Relaxed structures: Au3In with Ag on 4 of 18 Au sites and Sb on 2 of 6 In sites

The cell and atoms relaxed within their starting symmetry. The learned potential PET-MAD chose the sites of any additives.

The crystal (Ag4Au14In4Sb2), relaxed in r2SCAN:
{"group": "P-1", "cell": {"a": 7.041, "b": 7.715, "c": 9.299, "alpha": 79.31, "beta": 87.24, "gamma": 65.04}, "sites": [["Ag", "2i", 0.0486, 0.9753, 0.2715], ["Ag", "2i", 0.2922, 0.3586, 0.3912], ["Au", "2i", 0.0413, 0.3581, 0.1396], ["Au", "2i", 0.1348, 0.3073, 0.7023], ["Au", "2i", 0.1957, 0.0283, 0.9764], ["Au", "2i", 0.3063, 0.979, 0.5267], ["Au", "2i", 0.3605, 0.6973, 0.8093], ["Au", "2i", 0.3914, 0.3097, 0.9448], ["Au", "2i", 0.4642, 0.6507, 0.3544], ["In", "2i", 0.2165, 0.6436, 0.1066], ["In", "2i", 0.4518, 0.0263, 0.2223], ["Sb", "2i", 0.123, 0.6899, 0.5611]]}
